Relaxed structures from a DFT study of interstitial H in amorphous In-Ga-Zn oxide (In:Ga:Zn = 5:1:6)

They can include metastable forms and reference structures, such as a clean host or a free molecule. Learned potentials proposed many of the starting structures, and made any amorphous part.

A periodic cell (Ga6HIn30O90Zn36, charge +1), relaxed in r2SCAN:
163
Lattice="12.6607 0 0 0 12.6607 0 0 0 12.6607" pbc="T T T"
O 7.904 0.126 0.093
Zn 0.477 7.086 0.092
O 10.052 3.755 0.167
Zn 2.391 2.277 0.251
O 5.714 7.037 0.28
O 2.176 11.941 0.256
O 11.263 7.952 0.513
O 2.83 4.207 0.595
In 3.831 6.055 0.554
In 2.637 9.857 0.625
Zn 5.431 2.428 0.671
O 6.903 3.619 0.673
O 7.005 9.524 0.767
In 6.263 11.489 0.799
In 6.888 5.643 1.302
In 11.692 0.141 1.368
O 3.277 7.883 1.394
O 11.93 2.282 1.622
O 8.648 6.947 1.571
Zn 5.18 8.569 1.595
O 4.504 10.449 1.566
O 11.752 10.545 1.596
Zn 8.238 0.777 1.884
Ga 10.319 3.203 1.925
O 0.645 6.663 2.003
O 2.356 1.843 2.13
O 4.844 5.202 2.245
Zn 2.418 12.541 2.166
Zn 7.718 8.491 2.321
O 9.931 12.508 2.434
Zn 11.669 7.794 2.465
Zn 10.081 10.553 2.521
O 8.842 2.414 2.616
O 5.34 2.492 2.58
O 2.087 10.026 2.618
O 6.568 12.558 2.643
Zn 0.098 4.984 2.658
In 3.43 3.642 2.81
O 0.481 12.561 2.843
O 10.882 4.65 2.938
Zn 7.19 3.265 3.144
Zn 9.443 5.95 3.247
In 2.159 7.816 3.199
O 6.009 7.802 3.181
O 7.587 5.174 3.256
In 0.546 2 3.431
O 8.535 9.907 3.352
In 0.297 10.512 3.471
O 1.412 3.951 3.61
Zn 4.054 10.438 3.559
O 3.499 12.324 3.844
Zn 4.888 6.311 3.851
In 5.104 1.029 4.037
O 10.43 7.506 3.984
O 0.256 8.409 3.973
Zn 7.343 11.363 4.046
O 2.954 6.009 4.053
O 11.279 2.082 4.429
In 10.346 0.246 4.509
O 11.036 10.774 4.457
O 3.635 8.73 4.565
O 3.868 2.722 4.838
O 5.755 10.551 4.755
O 8.378 0.057 4.993
O 6.88 2.675 5.018
Zn 5.848 8.632 4.989
Zn 10.681 3.844 5.059
Zn 7.602 6.022 5.065
In 9.448 9.103 5.147
Ga 1.717 5.255 5.184
O 1.03 1.172 5.308
O 12.464 5.073 5.4
O 9.332 5.201 5.447
O 7.706 7.933 5.441
Zn 2.34 12.355 5.435
In 12 7.114 5.538
O 1.249 10.674 5.473
O 5.694 5.63 5.648
Zn 5.341 3.682 5.67
Ga 7.517 1.296 6.027
O 5.793 0.477 6.091
Zn 2.316 2.326 6.206
O 1.408 7.094 6.225
In 2.473 9.036 6.259
O 11.188 8.788 6.534
In 12.069 10.709 6.455
Zn 5.411 11.24 6.533
Zn 12.163 1.444 6.612
O 2.136 4.208 6.634
O 10.996 12.499 6.585
O 8.607 10.332 6.68
O 10.919 3.043 6.979
O 3.05 0.691 7.056
O 5.492 8.26 7.062
O 3.595 10.677 7.122
Zn 9.445 5.523 7.314
Ga 5.319 6.461 7.27
Zn 7.436 8.891 7.327
Zn 4.813 1.365 7.558
O 5.286 3.311 7.64
In 12.627 4.192 7.577
O 8.37 1.243 7.661
O 11.292 6.053 7.747
O 0.743 2.24 7.923
In 9.226 11.941 7.85
O 8.715 7.484 8.053
Zn 3.362 4.208 8.169
O 3.76 6.093 8.159
Zn 1.76 6.77 8.192
O 6.15 10.6 8.263
O 0.489 11.051 8.285
O 2.513 8.545 8.361
O 8.482 4.286 8.547
In 10.758 8.079 8.53
In 2.524 11.944 8.521
In 9.835 2.574 8.723
Ga 6.661 3.943 8.755
O 6.262 5.805 8.822
In 4.461 9.383 8.783
O 10.418 10.125 9.009
O 1.127 5.181 9.099
O 10.653 0.193 9.347
O 4.833 0.656 9.347
O 0.014 7.844 9.427
Ga 11.737 11.393 9.456
Zn 1.518 2.095 9.627
O 3.149 3.29 9.826
O 11.395 3.706 9.788
In 8.011 6.611 9.804
O 8.267 11.688 9.852
In 6.252 11.945 9.855
In 11.935 5.793 10.013
Zn 4.581 6.525 9.978
In 1.344 9.302 10.062
O 3.096 10.538 10.084
O 5.467 8.211 10.167
O 2.01 0.343 10.255
O 10.198 6.842 10.347
O 6.446 3.183 10.387
Zn 8.985 9.917 10.357
Zn 4.71 2.301 10.475
O 9.3 2.132 10.721
O 12.576 10.779 10.969
O 8.213 8.368 11.073
In 1.967 4.564 11.15
O 3.243 6.19 11.227
In 9.46 0.139 11.288
O 1.008 2.616 11.539
Zn 3.587 12.359 11.454
O 5.321 11.474 11.615
Zn 0.738 12.476 11.614
In 11.581 2.858 11.735
In 8.161 3.552 11.705
O 8.04 5.649 11.672
Zn 6.399 8.545 11.81
O 0.167 5.431 11.866
O 11.557 0.619 12.016
O 9.909 10.689 12.009
O 4.158 1.588 12.232
O 1.219 8.806 12.162
In 9.523 7.113 12.344
Zn 11.831 9.725 12.478
H 9.196 10.538 12.652

A periodic cell (Ga6HIn30O90Zn36, charge +1), relaxed in HSE06:
163
Lattice="12.6607 0 0 0 12.6607 0 0 0 12.6607" pbc="T T T"
O 7.95 0.053 0.103
Zn 0.479 7.1 0.084
O 10.06 3.652 0.154
O 2.188 11.934 0.248
Zn 2.392 2.302 0.272
O 5.723 6.986 0.295
O 11.255 7.958 0.49
O 2.794 4.224 0.644
In 3.834 6.035 0.578
In 2.649 9.856 0.627
Zn 5.437 2.443 0.712
O 6.904 3.638 0.654
O 6.981 9.488 0.761
In 6.272 11.455 0.791
In 6.887 5.622 1.335
In 11.689 0.142 1.379
O 3.282 7.869 1.397
O 8.644 6.933 1.554
Zn 5.184 8.546 1.595
O 4.505 10.429 1.559
O 11.746 10.553 1.594
O 11.94 2.26 1.666
Zn 8.239 0.754 1.883
Ga 10.325 3.177 1.924
O 0.637 6.662 1.996
O 2.366 1.841 2.151
Zn 2.411 12.536 2.162
O 4.829 5.179 2.271
Zn 7.718 8.475 2.322
Zn 11.67 7.794 2.435
Zn 10.08 10.572 2.536
O 9.947 12.519 2.457
O 8.839 2.402 2.601
O 5.369 2.486 2.621
Zn 0.116 4.965 2.625
O 2.076 10.025 2.602
O 6.553 12.539 2.619
In 3.424 3.63 2.833
O 0.482 12.556 2.837
O 10.891 4.635 2.912
Zn 7.225 3.256 3.213
In 2.156 7.824 3.184
O 6.003 7.792 3.195
O 7.597 5.175 3.262
Zn 9.461 5.94 3.252
In 0.549 1.984 3.449
O 8.536 9.899 3.351
In 0.297 10.52 3.462
O 1.405 3.938 3.624
Zn 4.056 10.431 3.553
Zn 4.86 6.311 3.862
O 0.261 8.422 3.935
O 3.492 12.315 3.85
In 5.071 1.016 4.033
O 10.437 7.525 3.963
Zn 7.335 11.364 4.032
O 2.919 6.026 4.053
In 10.333 0.244 4.526
O 11.288 2.063 4.474
O 11.039 10.777 4.457
O 3.615 8.732 4.561
O 3.879 2.726 4.842
O 5.752 10.557 4.759
O 8.363 0.073 4.975
Zn 5.865 8.643 4.992
O 6.949 2.75 5.099
Zn 10.691 3.85 5.06
Zn 7.59 6.017 5.068
In 9.453 9.107 5.141
Ga 1.701 5.26 5.184
O 1.039 1.163 5.312
O 12.455 5.112 5.397
O 9.344 5.221 5.423
O 7.727 7.936 5.433
In 12.023 7.152 5.474
O 1.225 10.665 5.466
Zn 2.341 12.341 5.456
Zn 5.352 3.684 5.692
O 5.681 5.652 5.661
Ga 7.519 1.303 6.029
O 5.78 0.514 6.066
Zn 2.31 2.326 6.209
O 1.392 7.121 6.218
In 2.464 9.045 6.249
In 12.056 10.707 6.446
O 11.197 8.776 6.516
Zn 5.391 11.265 6.525
Zn 12.147 1.453 6.605
O 2.12 4.213 6.627
O 10.988 12.488 6.586
O 8.628 10.327 6.693
O 10.906 3.069 7
O 3.043 0.701 7.086
O 5.523 8.277 7.07
O 3.56 10.703 7.085
Zn 9.474 5.52 7.287
Ga 5.314 6.484 7.284
Zn 7.477 8.851 7.308
Zn 4.811 1.379 7.574
In 12.627 4.199 7.569
O 8.389 1.23 7.651
O 5.269 3.339 7.658
O 11.304 6.015 7.799
O 0.72 2.256 7.921
In 9.225 11.939 7.864
O 8.759 7.46 8.044
Zn 3.328 4.249 8.184
O 3.757 6.12 8.166
Zn 1.706 6.806 8.198
O 2.527 8.565 8.339
O 6.099 10.653 8.265
O 0.469 11.054 8.264
O 8.463 4.316 8.539
In 10.803 8.056 8.518
In 2.486 11.936 8.511
In 9.798 2.606 8.72
Ga 6.636 3.987 8.763
O 6.272 5.851 8.828
In 4.453 9.414 8.763
O 10.426 10.071 9.014
O 1.121 5.169 9.095
O 10.646 0.135 9.363
O 4.888 0.71 9.369
O 0.07 7.83 9.392
Ga 11.728 11.342 9.453
Zn 1.529 2.106 9.618
O 3.136 3.307 9.833
O 11.357 3.69 9.821
In 8.092 6.55 9.775
O 8.252 11.662 9.844
In 6.246 11.956 9.864
In 11.93 5.763 10.013
Zn 4.563 6.556 9.982
O 3.081 10.557 10.048
In 1.37 9.292 10.066
O 2.006 0.349 10.24
O 5.36 8.268 10.207
Zn 8.974 9.89 10.344
O 6.439 3.247 10.397
O 10.249 6.883 10.355
Zn 4.717 2.343 10.488
O 9.228 2.095 10.677
O 8.194 8.326 11.037
O 12.591 10.754 10.957
In 1.962 4.566 11.159
In 9.457 0.122 11.263
O 3.271 6.138 11.257
O 1.007 2.627 11.548
Zn 3.591 12.412 11.457
O 8.124 5.621 11.634
O 5.322 11.532 11.627
Zn 0.748 12.45 11.6
In 11.592 2.817 11.721
In 8.166 3.538 11.701
O 0.18 5.448 11.849
Zn 6.396 8.483 11.798
O 11.561 0.604 12.03
O 9.91 10.669 11.981
O 1.264 8.803 12.149
O 4.16 1.635 12.247
In 9.512 7.128 12.332
Zn 11.81 9.737 12.473
H 9.204 10.567 12.633

A periodic cell (Ga6HIn30O90Zn36, charge +1), relaxed in r2SCAN:
163
Lattice="12.6607 0 0 0 12.6607 0 0 0 12.6607" pbc="T T T"
O 7.746 0.224 0.128
Zn 0.436 7.062 0.051
Zn 2.541 2.243 0.286
O 10.134 3.643 0.324
O 5.705 7.002 0.262
O 2.148 11.94 0.26
O 6.816 3.729 0.492
O 11.27 7.974 0.486
O 2.855 4.204 0.599
In 3.829 6.059 0.571
In 2.571 9.84 0.647
Zn 5.567 2.337 0.709
O 6.876 9.498 0.814
In 6.21 11.491 0.787
In 11.745 0.104 1.361
In 6.843 5.64 1.371
O 3.284 7.892 1.409
O 12.055 2.298 1.586
O 8.619 6.934 1.559
Zn 5.156 8.601 1.608
O 4.426 10.5 1.572
O 11.758 10.556 1.597
Zn 9.704 10.68 1.63
Zn 8.174 0.79 1.933
O 0.657 6.673 1.968
O 2.43 1.818 2.17
Ga 10.404 3.068 2.151
Zn 2.395 12.497 2.181
O 4.829 5.214 2.291
Zn 7.712 8.485 2.346
O 9.926 12.554 2.346
Zn 11.671 7.825 2.427
O 8.736 2.477 2.526
O 5.433 2.511 2.624
Zn 0.121 5.003 2.649
O 2.026 10.021 2.636
O 6.497 12.543 2.647
In 3.457 3.641 2.822
O 0.476 12.57 2.901
O 10.916 4.665 2.952
O 8.624 10.001 3.127
Zn 9.466 5.945 3.208
In 2.148 7.826 3.203
O 5.995 7.795 3.177
Zn 7.221 3.295 3.328
O 7.599 5.201 3.301
In 0.563 2.013 3.439
In 0.198 10.485 3.458
O 1.428 3.961 3.617
Zn 4.034 10.433 3.573
Zn 4.876 6.329 3.897
O 10.43 7.524 3.928
O 3.445 12.302 3.879
In 5.062 0.972 3.989
O 0.247 8.379 3.98
Zn 7.38 11.338 3.977
O 11.117 2.14 4.135
O 2.943 6.035 4.083
In 10.376 0.185 4.463
O 3.63 8.735 4.576
O 11.062 10.781 4.555
O 5.783 10.551 4.722
O 3.893 2.71 4.829
O 8.378 0.101 4.877
Zn 5.862 8.637 4.982
In 9.515 9.227 4.972
Zn 10.673 3.82 5.112
Zn 7.666 6.082 5.089
O 7.037 2.808 5.208
Ga 1.71 5.29 5.213
O 7.778 8.017 5.341
O 0.933 1.225 5.356
O 12.456 5.066 5.43
Zn 2.238 12.358 5.429
O 9.405 5.263 5.47
In 11.953 7.108 5.501
O 1.227 10.656 5.487
Zn 5.366 3.677 5.656
O 5.73 5.637 5.656
O 5.802 0.489 6.02
Ga 7.557 1.266 6.021
Zn 2.332 2.328 6.165
O 1.369 7.079 6.252
In 2.454 9.029 6.264
In 12.051 10.688 6.494
Zn 5.435 11.24 6.499
O 2.131 4.192 6.633
O 11.178 8.749 6.559
O 8.672 10.348 6.626
O 10.978 12.507 6.608
Zn 12.186 1.345 6.816
O 3.024 0.686 7.023
O 10.951 2.965 6.997
O 5.557 8.232 7.041
O 3.63 10.661 7.12
Zn 7.532 8.879 7.236
Ga 5.317 6.445 7.278
Zn 9.43 5.484 7.361
Zn 4.812 1.337 7.495
In 12.646 4.186 7.532
O 5.232 3.295 7.617
O 8.344 1.147 7.683
O 11.274 5.946 7.857
In 9.219 11.876 7.927
O 0.745 2.253 8.006
O 8.71 7.442 8.045
Zn 3.359 4.21 8.166
O 3.749 6.096 8.164
Zn 1.648 6.796 8.246
O 6.197 10.588 8.216
O 0.484 11.096 8.298
O 8.489 4.141 8.448
O 2.548 8.529 8.356
In 2.567 11.929 8.513
Ga 6.687 3.919 8.608
In 10.761 8.078 8.56
In 4.511 9.358 8.742
In 9.85 2.461 8.789
O 6.269 5.737 8.816
O 1.089 5.128 9.137
O 10.42 10.128 9.11
O 4.843 0.572 9.27
O 10.637 0.237 9.386
O 0.069 7.807 9.377
Ga 11.733 11.43 9.489
Zn 1.565 2.088 9.665
O 3.197 3.304 9.841
In 7.907 6.747 9.819
In 6.279 11.885 9.841
O 8.291 11.659 9.943
O 11.237 3.599 10.026
In 11.843 5.683 10.024
Zn 4.524 6.539 9.972
O 5.573 8.14 10.102
In 1.352 9.3 10.053
O 3.128 10.506 10.069
H 7.18 2.296 10.236
O 6.44 2.962 10.204
O 2.075 0.328 10.259
O 10.231 6.928 10.36
Zn 4.612 2.14 10.45
O 8.823 2.014 10.638
Zn 9.103 9.995 10.673
O 12.624 10.808 10.967
O 8.201 8.41 11.144
In 1.988 4.566 11.159
O 3.204 6.229 11.244
In 9.425 0.142 11.423
Zn 3.578 12.218 11.463
O 1.151 2.579 11.585
O 8.131 5.655 11.588
O 5.322 11.365 11.574
Zn 0.743 12.532 11.601
Zn 6.36 8.553 11.828
In 8.396 3.626 11.861
O 0.126 5.336 11.889
O 11.577 0.689 12.028
In 11.804 2.945 11.991
O 1.222 8.769 12.133
O 4.266 1.501 12.262
In 9.513 7.155 12.347
O 9.912 10.81 12.279
Zn 11.793 9.789 12.457

A periodic cell (Ga6HIn30O90Zn36, charge +1), relaxed in HSE06:
163
Lattice="12.6607 0 0 0 12.6607 0 0 0 12.6607" pbc="T T T"
Zn 0.447 7.088 0.043
O 7.788 0.159 0.137
Zn 2.519 2.272 0.306
O 10.151 3.566 0.322
O 5.713 6.958 0.28
O 2.161 11.931 0.256
O 6.827 3.736 0.503
O 11.262 7.98 0.466
In 3.83 6.043 0.598
Zn 5.539 2.378 0.737
O 2.822 4.22 0.657
In 2.592 9.84 0.653
O 6.871 9.469 0.786
In 6.22 11.459 0.782
In 11.738 0.099 1.378
In 6.84 5.625 1.404
O 3.288 7.878 1.418
O 8.62 6.918 1.548
O 12.059 2.265 1.603
Zn 5.164 8.575 1.606
O 4.439 10.472 1.572
O 11.753 10.563 1.591
Zn 9.698 10.689 1.621
Zn 8.174 0.775 1.93
O 0.647 6.682 1.964
O 2.427 1.818 2.188
Ga 10.415 3.044 2.155
Zn 2.389 12.496 2.181
O 4.822 5.196 2.316
Zn 7.71 8.474 2.333
Zn 11.672 7.828 2.405
O 9.931 12.547 2.36
O 8.744 2.462 2.522
Zn 0.142 4.991 2.615
O 2.02 10.028 2.622
O 6.483 12.533 2.628
O 5.437 2.507 2.65
In 3.443 3.635 2.844
O 10.931 4.645 2.934
O 0.476 12.564 2.898
O 8.617 9.994 3.12
Zn 9.486 5.929 3.214
In 2.146 7.836 3.193
O 5.994 7.788 3.192
O 7.612 5.193 3.3
In 0.562 1.999 3.447
Zn 7.247 3.281 3.354
In 0.198 10.493 3.448
O 1.415 3.949 3.629
Zn 4.038 10.431 3.572
Zn 4.849 6.333 3.909
O 10.441 7.53 3.918
O 0.253 8.398 3.949
O 3.45 12.303 3.883
In 5.05 0.973 3.989
Zn 7.37 11.342 3.965
O 2.912 6.046 4.077
O 11.122 2.117 4.152
In 10.36 0.177 4.471
O 11.059 10.78 4.547
O 3.61 8.736 4.574
O 5.781 10.556 4.728
O 3.9 2.722 4.834
O 8.367 0.104 4.879
Zn 5.889 8.649 4.986
In 9.521 9.231 4.957
Zn 10.689 3.817 5.106
Zn 7.655 6.076 5.083
O 7.058 2.828 5.238
Ga 1.698 5.296 5.215
O 7.807 8.014 5.328
O 0.939 1.225 5.355
O 12.449 5.099 5.436
O 9.398 5.247 5.445
Zn 2.243 12.355 5.438
In 11.983 7.145 5.453
O 1.207 10.656 5.48
Zn 5.377 3.683 5.675
O 5.725 5.659 5.673
O 5.791 0.518 6.012
Ga 7.552 1.269 6.025
Zn 2.331 2.335 6.16
O 1.363 7.101 6.238
In 2.442 9.043 6.253
O 11.198 8.743 6.545
In 12.037 10.693 6.478
Zn 5.41 11.263 6.493
O 2.121 4.203 6.631
O 8.691 10.335 6.638
O 10.97 12.503 6.6
Zn 12.174 1.356 6.809
O 3.017 0.7 7.047
O 10.941 2.983 7.016
O 5.601 8.256 7.051
O 3.587 10.687 7.089
Zn 7.584 8.83 7.222
Zn 9.477 5.46 7.325
Ga 5.337 6.476 7.3
Zn 4.81 1.349 7.516
In 12.651 4.192 7.527
O 5.236 3.324 7.635
O 8.361 1.144 7.674
O 11.291 5.915 7.897
In 9.209 11.873 7.93
O 0.725 2.269 8.006
O 8.771 7.411 8.03
Zn 3.34 4.25 8.179
O 3.771 6.12 8.172
Zn 1.619 6.822 8.238
O 6.136 10.655 8.224
O 2.549 8.548 8.333
O 0.451 11.118 8.274
O 8.486 4.177 8.471
In 10.806 8.061 8.547
In 2.51 11.931 8.497
Ga 6.676 3.963 8.624
In 4.488 9.405 8.723
In 9.826 2.476 8.794
O 6.302 5.788 8.833
O 1.088 5.133 9.133
O 10.412 10.086 9.108
O 4.893 0.643 9.301
O 10.617 0.194 9.397
O 0.094 7.823 9.364
Ga 11.712 11.388 9.483
Zn 1.569 2.107 9.66
O 3.179 3.328 9.847
In 8.061 6.623 9.789
O 8.267 11.631 9.93
In 6.263 11.903 9.855
O 11.219 3.575 10.046
In 11.843 5.645 10.032
Zn 4.499 6.584 9.983
O 3.1 10.544 10.03
O 5.42 8.232 10.15
In 1.375 9.295 10.059
O 2.055 0.341 10.244
H 7.169 2.333 10.234
O 6.455 3.017 10.223
O 10.274 6.931 10.365
Zn 4.62 2.199 10.463
O 8.816 1.995 10.642
Zn 9.067 9.954 10.65
O 12.623 10.777 10.949
O 8.188 8.335 11.091
In 1.973 4.573 11.171
O 3.23 6.176 11.28
In 9.414 0.104 11.397
Zn 3.57 12.278 11.454
O 1.136 2.604 11.591
O 8.222 5.6 11.575
O 5.31 11.443 11.591
Zn 0.75 12.484 11.591
Zn 6.364 8.483 11.805
In 8.407 3.585 11.894
O 0.138 5.371 11.875
O 11.583 0.646 12.041
In 11.787 2.869 11.972
O 1.284 8.77 12.119
O 4.247 1.565 12.269
In 9.513 7.151 12.344
O 9.895 10.773 12.253
Zn 11.754 9.802 12.444

A periodic cell (Ga6HIn30O90Zn36, charge +1), relaxed in r2SCAN:
163
Lattice="12.6607 0 0 0 12.6607 0 0 0 12.6607" pbc="T T T"
O 10.034 3.81 0.108
Zn 0.5 7.099 0.14
O 7.703 0.413 0.169
Zn 2.316 2.14 0.197
O 5.76 6.965 0.342
O 2.141 11.911 0.284
Zn 5.016 2.822 0.441
O 3.231 4.009 0.418
O 11.25 7.945 0.507
O 6.83 3.533 0.569
In 3.869 6.05 0.568
In 2.625 9.827 0.646
O 6.904 9.527 0.821
In 6.258 11.546 0.808
In 11.754 0.114 1.357
In 6.86 5.505 1.401
O 3.304 7.853 1.437
O 8.596 6.914 1.506
O 11.912 2.267 1.553
Zn 5.179 8.588 1.643
O 4.464 10.476 1.587
O 11.658 10.592 1.625
Zn 9.604 10.71 1.625
Zn 7.198 1.687 1.66
Ga 10.325 3.203 1.839
O 0.645 6.665 2.046
O 2.255 1.82 2.078
Zn 2.395 12.514 2.188
O 5.189 2.277 2.327
O 4.828 5.143 2.299
Zn 7.718 8.474 2.321
H 9.36 0.785 2.38
O 9.919 12.621 2.423
O 8.828 2.384 2.544
Zn 11.672 7.824 2.475
O 2.011 9.992 2.618
O 6.502 12.608 2.658
In 3.457 3.523 2.814
O 10.816 4.634 2.893
Zn 0.047 5.07 2.898
O 0.455 12.554 2.904
Zn 9.497 6.046 3.079
O 8.623 9.995 3.131
In 2.144 7.838 3.232
O 6.025 7.754 3.199
O 7.692 5.203 3.303
In 0.503 2.022 3.403
In 0.197 10.488 3.451
O 1.485 3.926 3.597
Zn 4.065 10.46 3.575
Zn 4.877 6.286 3.879
Zn 7.396 11.389 3.914
O 3.467 12.324 3.851
In 5.121 0.998 3.983
Zn 8.218 3.494 4.034
O 10.407 7.507 3.99
O 0.224 8.41 4.011
O 2.957 6.064 4.12
O 11.201 2.073 4.308
In 10.428 0.167 4.592
O 3.65 8.765 4.574
O 11.078 10.786 4.577
O 5.826 10.55 4.71
O 3.942 2.699 4.827
O 8.43 0.022 4.947
Zn 5.859 8.637 4.971
In 9.523 9.265 4.993
O 6.948 2.564 5.083
Zn 10.848 3.839 5.096
O 12.447 5.19 5.053
Zn 7.715 6.165 5.054
Ga 1.709 5.279 5.2
O 0.995 1.216 5.302
O 7.8 8.04 5.354
Zn 2.276 12.354 5.402
O 9.164 4.843 5.468
O 1.267 10.652 5.493
Zn 5.436 3.664 5.627
O 5.786 5.605 5.614
In 11.981 7.144 5.596
O 5.792 0.405 6.064
Ga 7.532 1.128 6.074
Zn 2.34 2.318 6.162
O 1.398 7.079 6.251
In 2.497 9.029 6.281
In 12.115 10.676 6.519
Zn 5.467 11.166 6.518
O 2.011 4.174 6.642
O 11.16 8.798 6.579
Zn 12.249 1.345 6.728
O 8.673 10.33 6.673
O 11.041 12.478 6.671
O 3.018 0.652 7.014
O 11.005 2.965 6.974
O 5.559 8.204 7.034
Ga 5.352 6.405 7.232
O 3.67 10.62 7.159
Zn 9.455 5.352 7.338
Zn 7.523 8.867 7.258
Zn 4.793 1.315 7.484
O 5.268 3.252 7.584
O 11.299 5.993 7.601
O 8.367 1.097 7.709
In 12.615 4.078 7.794
O 0.785 2.156 8.012
O 8.685 7.386 8.023
In 9.249 11.822 7.985
Zn 3.372 4.157 8.099
O 3.777 6.04 8.105
Zn 1.755 6.753 8.189
O 6.221 10.537 8.267
O 2.575 8.493 8.381
O 0.513 10.98 8.363
O 8.497 4.065 8.467
In 10.697 8.053 8.537
In 2.611 11.901 8.533
In 9.861 2.41 8.71
Ga 6.681 3.843 8.691
O 6.278 5.695 8.758
In 4.54 9.306 8.796
O 1.152 5.189 9.151
O 10.375 10.082 9.163
O 4.789 0.534 9.253
O 10.662 0.172 9.374
O 0.015 7.819 9.36
Ga 11.732 11.361 9.514
Zn 1.595 2.009 9.686
O 11.409 3.731 9.744
O 3.177 3.259 9.77
In 7.83 6.764 9.806
Zn 4.596 6.431 9.931
In 6.258 11.901 9.855
O 8.271 11.687 9.995
In 11.983 5.838 10.088
O 5.656 8.05 10.115
In 1.357 9.27 10.055
O 3.159 10.462 10.093
O 2.002 0.239 10.268
O 6.441 3.058 10.312
O 10.204 6.821 10.313
Zn 4.699 2.178 10.387
Zn 9.061 9.995 10.711
O 9.386 2.108 10.763
O 12.567 10.706 11.013
In 2.038 4.534 11.122
O 3.291 6.18 11.231
O 8.246 8.371 11.171
In 9.365 0.146 11.489
O 0.997 2.643 11.514
Zn 3.585 12.251 11.48
In 8.134 3.545 11.6
O 8.01 5.622 11.555
O 5.339 11.386 11.611
Zn 0.725 12.403 11.625
In 11.549 2.814 11.691
O 0.268 5.438 11.896
Zn 6.41 8.492 11.878
O 11.585 0.605 12.009
O 4.045 1.486 12.096
O 1.302 8.742 12.132
In 9.527 7.016 12.309
O 9.82 10.842 12.328
Zn 11.698 9.768 12.503

A periodic cell (Ga6HIn30O90Zn36, charge +1), relaxed in HSE06:
163
Lattice="12.6607 0 0 0 12.6607 0 0 0 12.6607" pbc="T T T"
O 10.05 3.678 0.099
Zn 0.528 7.131 0.132
O 7.741 0.368 0.174
Zn 2.301 2.163 0.217
O 5.778 6.911 0.349
O 2.146 11.898 0.275
Zn 5.006 2.822 0.483
O 3.215 4.01 0.484
O 11.252 7.955 0.478
O 6.84 3.515 0.588
In 3.879 6.032 0.595
In 2.649 9.825 0.647
O 6.891 9.497 0.787
In 6.261 11.516 0.796
In 11.756 0.116 1.379
In 6.86 5.48 1.426
O 8.605 6.902 1.501
O 3.321 7.833 1.453
O 11.935 2.231 1.62
Zn 5.189 8.564 1.639
O 4.473 10.454 1.589
O 11.639 10.609 1.625
Zn 9.59 10.745 1.629
Zn 7.225 1.648 1.663
Ga 10.35 3.169 1.844
O 0.64 6.68 2.037
O 2.261 1.806 2.095
Zn 2.386 12.501 2.185
O 4.833 5.129 2.324
Zn 7.717 8.467 2.306
H 9.379 0.802 2.398
O 5.193 2.278 2.359
O 9.926 12.635 2.442
Zn 11.677 7.831 2.454
O 8.847 2.368 2.557
O 1.993 9.986 2.594
O 6.479 12.596 2.638
In 3.452 3.514 2.828
O 10.832 4.622 2.86
Zn 0.071 5.063 2.872
O 0.459 12.539 2.909
Zn 9.517 6.033 3.084
O 8.61 9.998 3.125
In 2.14 7.845 3.222
O 6.026 7.755 3.215
O 7.703 5.205 3.299
In 0.516 2.002 3.423
In 0.194 10.491 3.447
O 1.487 3.909 3.605
Zn 4.068 10.45 3.574
Zn 4.852 6.295 3.888
Zn 7.383 11.395 3.909
O 3.462 12.311 3.858
In 5.092 0.984 3.974
Zn 8.231 3.497 4.029
O 10.415 7.525 3.969
O 0.23 8.425 3.992
O 2.929 6.074 4.114
O 11.226 2.049 4.378
In 10.407 0.163 4.609
O 3.626 8.766 4.573
O 11.071 10.794 4.574
O 5.819 10.558 4.716
O 3.955 2.702 4.834
O 8.415 0.026 4.951
O 12.451 5.223 5.013
Zn 7.689 6.168 5.04
Zn 5.882 8.652 4.978
In 9.528 9.273 4.982
O 7 2.619 5.149
Zn 10.88 3.857 5.085
Ga 1.699 5.287 5.203
O 1.01 1.212 5.309
O 7.827 8.046 5.347
O 9.198 4.879 5.423
Zn 2.282 12.348 5.421
O 1.242 10.654 5.492
Zn 5.448 3.669 5.646
O 5.778 5.628 5.638
In 11.997 7.168 5.556
O 5.779 0.443 6.046
Ga 7.529 1.138 6.077
Zn 2.342 2.33 6.152
O 1.39 7.092 6.239
In 2.475 9.04 6.265
In 12.099 10.688 6.51
Zn 5.438 11.197 6.51
O 1.996 4.183 6.643
O 11.18 8.799 6.561
Zn 12.225 1.375 6.699
O 8.701 10.323 6.695
O 11.033 12.48 6.676
O 3.007 0.67 7.045
O 10.981 3.005 6.993
O 5.595 8.226 7.036
O 3.624 10.648 7.122
Zn 9.493 5.371 7.279
Ga 5.363 6.437 7.259
Zn 7.564 8.835 7.25
Zn 4.789 1.33 7.499
O 5.262 3.287 7.606
O 11.337 5.991 7.591
O 8.389 1.104 7.7
In 12.605 4.08 7.822
O 0.742 2.166 8.021
O 8.745 7.348 7.997
In 9.246 11.825 7.999
Zn 3.348 4.199 8.118
O 3.789 6.068 8.118
Zn 1.732 6.773 8.18
O 6.17 10.591 8.257
O 2.564 8.515 8.351
O 0.482 10.969 8.353
O 8.477 4.146 8.473
In 10.748 8.031 8.511
In 2.548 11.899 8.515
In 9.805 2.474 8.688
Ga 6.654 3.897 8.712
O 6.295 5.756 8.796
In 4.51 9.354 8.767
O 1.155 5.189 9.154
O 10.365 10.012 9.178
O 4.836 0.591 9.272
O 10.642 0.084 9.418
O 0.042 7.809 9.362
Ga 11.711 11.282 9.524
Zn 1.598 2.021 9.68
O 3.161 3.273 9.775
O 11.384 3.747 9.75
In 8.016 6.603 9.772
In 6.231 11.899 9.862
Zn 4.582 6.488 9.951
O 3.132 10.504 10.043
O 8.238 11.653 9.983
In 12.008 5.839 10.107
In 1.384 9.258 10.058
O 5.483 8.159 10.159
O 1.976 0.248 10.253
O 6.447 3.111 10.329
O 10.24 6.822 10.317
Zn 4.705 2.216 10.394
O 9.359 2.076 10.71
Zn 9.009 9.949 10.685
O 12.572 10.661 11.019
In 2.034 4.53 11.136
O 8.216 8.29 11.105
O 3.324 6.111 11.268
In 9.367 0.109 11.445
O 0.979 2.658 11.52
Zn 3.57 12.302 11.47
In 11.536 2.757 11.635
In 8.141 3.494 11.629
O 8.11 5.562 11.56
O 5.319 11.445 11.623
Zn 0.724 12.364 11.613
Zn 6.397 8.428 11.842
O 0.294 5.467 11.893
O 11.582 0.584 12.032
O 4.03 1.529 12.096
O 1.425 8.709 12.095
In 9.522 7.04 12.312
O 9.783 10.806 12.306
Zn 11.613 9.796 12.495
